Relaxed structures from a DFT study of a free-standing (100) film of 6 cation layers cut from monoclinic (P21/c) Hf0.5Zr0.5O2; Hf and Zr in alternate planes, bare

They can include metastable forms, forms that only their symmetry keeps from distorting, and reference structures, such as a clean host or a free molecule. Many lattices were held, and may come from another functional. Learned potentials proposed many of the starting structures, and made any amorphous part.

A film (6 Hf, 24 O and 6 Zr atoms), relaxed in r2SCAN+rVV10:
36
Lattice="5.2088 0 0 0 5.2685 0 0 0 28.3" pbc="T T F"
O 0.895 1.283 7.007
O 1.627 3.909 6.995
Zr 2.222 0.245 7.98
Hf 0.344 2.878 8.075
O 3.844 1.559 8.789
O 3.972 4.165 8.785
O 1.34 1.698 9.468
O 1.272 4.315 9.464
Zr 4.945 0.327 10.231
Hf 2.858 2.964 10.229
O 3.412 4.742 11.244
O 4.373 2.119 11.264
O 0.792 0.274 12.019
O 1.778 2.901 11.996
Hf 0.229 2.064 13.029
Zr 2.369 4.7 13.026
O 3.862 0.735 13.881
O 3.955 3.347 13.877
O 1.351 0.852 14.422
O 1.258 3.464 14.419
Hf 2.834 2.134 15.27
Zr 4.974 4.767 15.274
O 4.384 1.297 16.303
O 3.397 3.923 16.281
O 1.768 2.079 17.035
O 0.808 4.724 17.057
Hf 0.254 1.234 18.07
Zr 2.341 3.871 18.069
O 3.945 2.5 18.831
O 3.876 5.152 18.836
O 1.369 0.033 19.514
O 1.24 2.639 19.51
Hf 2.949 1.32 20.224
Zr 4.827 3.954 20.32
O 4.232 0.289 21.305
O 3.5 2.915 21.292

A film (6 Hf, 24 O and 6 Zr atoms), relaxed in r2SCAN+rVV10:
36
Lattice="5.2088 0 0 0 5.2685 0 0 0 28.3" pbc="T T F"
O 0.906 1.286 6.987
O 1.639 3.913 6.975
Zr 2.234 0.249 7.959
Hf 0.355 2.882 8.055
O 3.855 1.564 8.769
O 3.984 4.17 8.765
O 1.352 1.703 9.448
O 1.283 4.32 9.444
Zr 4.956 0.332 10.21
Hf 2.869 2.97 10.209
O 4.384 2.125 11.243
O 3.423 4.749 11.223
O 0.802 0.281 11.999
O 1.79 2.909 11.976
Hf 0.24 2.072 13.008
Zr 2.38 4.708 13.005
O 3.873 0.744 13.86
O 3.966 3.356 13.856
O 1.363 0.863 14.401
O 1.268 3.474 14.397
Hf 2.846 2.146 15.248
Zr 4.984 4.778 15.252
O 4.396 1.312 16.282
O 3.409 3.937 16.26
O 1.777 2.096 17.012
O 0.824 4.74 17.031
Hf 0.264 1.236 18.05
Zr 2.355 3.87 18.05
O 3.972 2.572 18.807
O 3.878 5.225 18.802
O 1.357 2.582 19.516
O 1.285 5.245 19.512
Hf 2.96 1.225 20.205
Zr 4.842 3.859 20.307
O 4.127 2.366 21.325
O 3.631 5.009 21.316

A film (6 Hf, 24 O and 6 Zr atoms), relaxed in r2SCAN+rVV10:
36
Lattice="5.2088 0 0 0 5.2685 0 0 0 28.4" pbc="T T F"
O 1.526 1.854 7.006
O 1.002 4.479 7.019
Zr 2.228 0.351 8.022
Hf 0.345 2.983 8.125
O 3.954 1.625 8.814
O 3.878 4.231 8.818
O 1.359 1.631 9.522
O 1.264 4.246 9.529
Zr 4.951 0.334 10.279
Hf 2.86 2.969 10.279
O 4.375 2.109 11.316
O 3.42 4.732 11.299
O 1.784 2.891 12.047
O 0.795 0.265 12.07
Hf 0.235 2.058 13.081
Zr 2.372 4.694 13.077
O 3.866 0.731 13.932
O 3.96 3.342 13.927
O 1.356 0.848 14.472
O 1.262 3.459 14.468
Hf 2.84 2.132 15.319
Zr 4.977 4.764 15.323
O 3.401 3.923 16.331
O 4.39 1.298 16.352
O 1.77 2.079 17.083
O 0.816 4.724 17.101
Hf 0.256 1.218 18.121
Zr 2.348 3.853 18.12
O 3.964 2.555 18.877
O 3.87 5.208 18.871
O 1.351 2.561 19.586
O 1.275 5.224 19.582
Hf 2.951 1.203 20.275
Zr 4.834 3.835 20.377
O 4.13 2.334 21.394
O 3.611 4.978 21.382
